Relaxed point defects in SiO2 (P3121)

Each is one defect in a periodic cell, named by the atoms that it adds and removes. Nearby atoms may have rearranged, and its site needn't be the most stable one. Unless it was free, the lattice is the bulk crystal's, which may come from another functional.

One O vacancy (O53Si27), relaxed in r2SCAN:
80
Lattice="7.3865 -4.2646 -5.4197 0 8.5292 -5.4197 7.3865 4.2646 5.4197" pbc="T T T"
O 8.638 3.389 -8.466
O 5.703 4.897 -7.913
Si 8.678 2.239 -7.323
Si 11.131 6.349 -7.282
Si 6.19 6.261 -7.204
O 5.229 1.758 -6.584
O 2.744 5.962 -6.572
O 7.676 6.028 -6.613
O 7.662 2.649 -6.134
O 10.135 6.775 -6.083
O 5.208 6.682 -6.002
Si 11.162 2.369 -5.476
Si 6.266 2.236 -5.439
Si 3.731 6.469 -5.397
Si 8.678 6.533 -5.444
O 10.675 3.724 -4.755
O 3.198 7.872 -4.815
O 8.153 7.923 -4.821
O 13.064 7.852 -4.777
O 5.686 3.525 -4.663
O 8.263 -1 -4.479
O 6.493 1.003 -4.427
O 11.223 1.188 -4.37
O 13.628 5.325 -4.295
O 8.747 5.427 -4.264
O 3.807 5.352 -4.234
Si 2.229 8.709 -3.811
Si 7.284 -0.101 -3.567
Si 4.743 4.228 -3.555
Si 9.688 4.29 -3.608
Si 7.229 8.526 -3.642
Si 12.136 8.504 -3.623
O 8.759 3.115 -3.006
O 6.305 7.363 -3.016
O 6.201 -1.076 -2.874
O 11.225 -0.986 -2.938
O 3.777 3.133 -2.872
O 11.205 7.379 -2.945
O 13.892 3.188 -2.752
O 0.858 5.106 -2.569
O 3.177 9.326 -2.64
O 3.27 0.59 -2.464
O 8.165 9.118 -2.466
O 8.177 0.618 -2.432
O 5.684 4.89 -2.417
O 10.588 4.891 -2.41
Si 3.77 1.954 -1.768
Si 8.702 2.011 -1.822
Si 6.238 6.282 -1.817
Si 11.146 6.264 -1.778
Si 8.679 10.492 -1.803
Si 13.706 1.971 -1.712
O 2.76 6.284 -1.264
O 5.261 1.746 -1.188
O 10.174 1.784 -1.203
O 7.694 6.04 -1.163
O 5.186 10.284 -1.211
O 0.307 1.539 -0.965
O 5.253 6.848 -0.666
O 2.779 2.359 -0.56
O 12.645 2.442 -0.587
O 7.709 2.519 -0.649
O 10.162 6.762 -0.599
O 7.658 10.973 -0.643
Si 11.158 2.236 -0.004
Si 6.244 2.273 -0.015
Si 8.693 6.515 0.019
Si 6.186 10.733 -0.02
Si 1.398 1.929 0.189
O 10.634 3.615 0.645
O 5.696 3.654 0.609
O 8.182 7.894 0.671
O 11.179 1.095 1.142
O 6.304 1.163 1.159
O 8.756 5.377 1.169
Si 9.702 4.236 1.809
Si 4.788 4.35 1.752
Si 7.289 8.576 1.83
O 8.767 3.1 2.471
O 5.763 4.976 2.875
